Relaxed point defects in Li2GeO3 (C2/c)

Each is one defect in a periodic cell, named by the atoms that it adds and removes. Nearby atoms may have rearranged, and its site needn't be the most stable one. Unless it was free, the lattice is the bulk crystal's, which may come from another functional.

One interstitial Li atom (Ge4Li9O12), relaxed in r2SCAN with the lattice free:
25
Lattice="-5.053 0.0069 0.0314 1.7567 -0.0285 -9.6857 10.8818 -4.3938 9.5955" pbc="T T T"
Ge -1.22 -0.77 -7.272
O 0.355 -0.801 -6.132
Li 2.209 -1.155 -4.807
Li 4.805 -1.855 -4.626
O 6.373 -2.354 -3.561
O -1.411 -0.746 -3.486
Ge 2.933 -2.24 -2.436
Li 0.406 -0.739 -2.359
O 7.074 -3.581 -1.419
O 4.548 -2.367 -1.406
O 2.219 -0.762 -1.406
Li 8.862 -3.778 -0.124
Li 1.23 -2.178 -0.07
Li -1.273 -0.786 -0.03
O 10.346 -3.727 1.246
O 2.962 -2.049 1.294
O 0.487 -0.869 1.274
Li 7.151 -3.696 1.918
Ge 4.6 -2.235 2.333
O 8.873 -3.758 3.375
O 1.224 -2.109 3.447
Li 7.136 -3.632 4.101
Li 5.027 -3.787 4.879
O 7.161 -3.511 6.059
Ge 8.743 -3.686 7.192
